Relaxed structures from a DFT study of interstitial H in a stack of amorphous Al2O3 between Mo(110) electrodes

They can include metastable forms and reference structures, such as a clean host or a free molecule. Learned potentials proposed many of the starting structures, and made any amorphous part.

A periodic cell (Al66HMo80O99), relaxed in r2SCAN:
246
Lattice="10.3305 0 0 -0.961 10.8722 0 0.2817 -0.5914 27.2371" pbc="T T T"
Mo 1.259 0.721 0.026
Mo 3.64 2.799 0.045
Mo 8.753 4.179 0.024
Mo 0.825 6.136 0.045
Mo 3.188 8.184 -0.001
Mo 5.477 10.562 0.048
Mo 8.947 1.41 0.057
Mo 6.112 4.971 0.065
Mo 8.55 6.852 0.055
Mo 2.49 1.814 2.146
Mo 4.88 3.899 2.078
Mo 7.034 8.639 2.128
Mo 1.77 9.955 2.147
Mo 7.788 0.484 2.192
Mo 5.101 1.158 2.175
Mo -0.128 2.498 2.197
Mo 7.543 3.165 2.194
Mo 2.259 4.528 2.178
Mo -0.344 5.167 2.189
Mo 7.306 5.935 2.194
Mo 4.635 6.599 2.196
Mo 2.003 7.223 2.173
Mo -0.628 7.913 2.196
Mo 4.382 9.324 2.155
Mo -0.85 10.642 2.199
H 5.243 3.429 3.817
Mo 3.927 0.125 4.4
Mo 1.299 0.764 4.43
Mo 8.985 1.46 4.434
Mo 6.374 2.114 4.433
Mo 3.628 2.812 4.449
Mo 1.05 3.481 4.394
Mo 8.743 4.19 4.421
Mo 6.12 4.927 4.449
Mo 3.448 5.549 4.406
Mo 0.817 6.222 4.401
Mo 8.496 6.923 4.378
Mo 5.839 7.616 4.415
Mo 3.207 8.285 4.413
Mo 0.585 8.939 4.42
Mo 8.251 9.63 4.429
Mo 5.614 10.306 4.402
Mo 5.16 1.11 6.644
Mo 2.265 4.561 6.647
Mo -0.36 5.181 6.573
Mo 7.28 5.883 6.626
Mo 4.664 6.619 6.626
Mo -0.61 7.925 6.634
Mo 7.039 8.642 6.635
Mo 4.393 9.298 6.649
Mo -0.862 10.65 6.643
Mo 7.795 0.465 6.676
Mo 2.497 1.82 6.688
Mo -0.129 2.496 6.652
Mo 7.58 3.189 6.664
Mo 4.914 3.847 6.71
Mo 2.009 7.24 6.653
Mo 1.771 9.945 6.674
Mo 8.54 6.855 8.642
Mo 3.375 5.461 8.748
Mo 3.907 0.095 8.826
Mo 9.161 1.454 8.809
Mo 3.741 2.771 8.827
Mo 5.795 7.569 8.751
Mo 0.532 8.98 8.794
Mo 1.369 0.716 8.914
Mo 6.286 2.095 8.934
Mo 0.977 3.624 8.876
Mo 8.801 4.23 8.856
Mo 5.994 4.934 8.887
Mo 0.699 6.278 8.938
Mo 3.203 8.141 8.857
Mo 5.656 10.383 8.924
Mo 8.258 9.61 8.971
O 7.199 3.704 9.985
O 2.714 4.039 10.235
O 9.811 3.051 10.284
O 1.33 7.68 10.422
O 4.376 7.757 10.753
O 3.984 -0.221 11.027
O 1.18 1.011 11.03
Al 8.3 7.734 11.043
Al 7.818 0.537 11.065
Al 9.473 10.435 11.149
Al 4.983 1.403 11.151
O 5.528 4.969 11.207
Al 4.445 9.516 11.18
Al 6.935 3.982 11.745
Al 5.332 6.601 11.653
O 3.463 1.978 11.909
O 7.985 2.202 11.909
Al 2.604 3.468 11.898
Al 2.542 0.358 11.989
O 6.944 7.25 12.066
Al 0.803 8.02 12.097
Al 9.582 3.213 12.177
O 8.539 4.724 12.152
O 0.493 9.731 12.173
O 9.07 -0.114 12.309
O 9.517 7.323 12.393
O 0.967 3.669 12.547
O 5.884 1.04 12.742
O 4.042 9.43 12.952
O 6.291 3.514 13.38
O 3.265 4.167 13.405
Al 8.97 5.894 13.379
O 4.885 6.909 13.366
O 1.848 7.603 13.526
Al 7.4 2.089 13.628
O 2.996 0.236 13.752
Al 4.803 0.186 13.841
Al 6.594 7.389 13.825
Al 3.594 8.014 13.844
O 9.043 2.896 14.002
Al 7.915 10.356 14.004
Al 1.585 4.333 14.198
Al 4.773 3.723 14.277
O 0.128 5.585 14.274
O 6.994 8.951 14.278
O 7.617 6.123 14.53
O 7.752 0.707 14.716
O 10.436 -0.297 14.91
Al 1.892 -0.119 15.081
O 4.588 2.203 15.15
Al 1.159 6.814 15.05
O 1.026 3.125 15.295
O 5.175 5.095 15.354
O 2.383 5.592 15.368
O 4.388 10.439 15.359
O 3.8 7.868 15.596
Al 9.563 3.275 15.693
O 1.667 9.345 15.875
Al 3.921 6.133 16.034
Al 6.928 -0.095 16.136
Al 6.822 5.346 16.144
O 7.898 3.837 16.247
O 2.07 1.142 16.288
Al 9.873 -0.03 16.608
Al 3.745 1.63 16.568
Al 3.517 9.457 16.639
O 0.44 7.088 16.661
O 7.46 9.898 16.709
O 9.754 1.743 16.89
O 6.714 6.891 17.035
Al 1.374 2.711 17.092
O 0.204 4.157 17.247
O 6.787 1.247 17.302
Al 0.844 8.67 17.386
O 4.243 0.281 17.553
Al 6.982 2.969 17.636
Al 6.718 8.519 17.634
O 5.197 9.532 17.553
O -0.28 10.02 17.596
O 3.149 2.909 17.693
O 6.005 4.404 17.7
O 4.014 6.197 17.737
Al 0.387 5.738 17.907
O 2.605 8.671 18.088
Al 5.71 0.324 18.638
Al 9.52 1.932 18.681
O 8.271 3.155 18.914
Al 5.296 5.541 18.863
O 1.722 6.196 18.995
Al 3.243 7.194 18.992
O 0.849 2.343 19.076
O 9.371 0.276 19.198
O 9.504 5.951 19.155
O 0.35 8.431 19.188
O 5.544 2.159 19.263
Al 3.965 2.954 19.27
O 7.34 8.563 19.312
Al -0.561 9.948 19.445
Al 2.195 9.657 19.639
Al 8.373 4.763 19.688
O 4.937 7.172 19.748
O 3.964 4.614 19.849
O 3.751 10.3 19.943
O 1.876 -0.063 20.038
O 6.922 0.29 20.051
O 6.703 5.276 20.072
Al 0.804 7.042 20.311
Al 7.392 10.138 20.373
Al 1.568 1.615 20.516
Al 6.439 7.624 20.631
O 2.349 8.167 20.59
O 3.235 2.128 20.69
Al 6.502 1.878 20.89
O 9.031 9.835 21.153
O 9.109 4.587 21.343
Al 3.22 5.036 21.421
Al 4.732 10.085 21.394
O 8.102 2.039 21.5
O 6.277 9.181 21.468
O 5.632 3.304 21.631
O -0.359 7.463 21.623
O 1.909 6.143 21.676
Al 6.168 4.991 21.92
O 0.564 2.043 21.964
O 7.274 6.628 21.971
Al 9.34 2.989 22.114
O 4.601 5.863 22.145
O 5.401 0.859 22.16
Al 8.982 6.155 22.151
Al 4.188 2.431 22.254
Al 2.634 7.726 22.364
O 3.898 8.968 22.501
O 2.928 3.741 22.578
Al -0.465 9.071 22.582
O 1.37 -0.281 23.428
O 1.216 8.309 23.488
O 8.39 8.879 23.643
Al 0.671 1.319 23.659
O 9.259 3.496 23.799
O 6.159 4.734 23.77
O 8.922 6.151 23.895
O 4.373 2.177 24.024
Al 4.775 5.988 23.959
O 5.843 7.419 24.032
O 5.749 10.238 23.989
Al 5.487 0.716 24.073
O 9.286 0.95 24.056
O 3.316 7.145 24.075
Al 7.591 7.324 24.147
Al 4.606 8.787 24.201
Al 7.48 10.283 24.242
Al 2.363 3.942 24.273
O 1.156 5.3 24.442
O 6.718 1.968 24.707
O 1.473 2.484 24.714
Al 1.503 9.816 24.707
O 3.304 10.254 24.691
Al 5.47 3.423 24.852
O 3.893 4.667 24.902
Al 9.736 4.878 24.905
Al 1.66 7.021 24.876
Al 8.461 2.359 24.969
O 7.752 7.435 25.947
O 4.916 8.485 26.032
O 7.518 10.15 25.999
Mo 1.284 2.804 27.043
Mo 4.168 -0.382 27.083
Mo 3.753 4.994 27.101
Mo 0.873 8.381 27.14
Mo 6.574 1.693 27.15
Mo 6.09 7.044 27.199
Mo 8.605 8.94 27.222
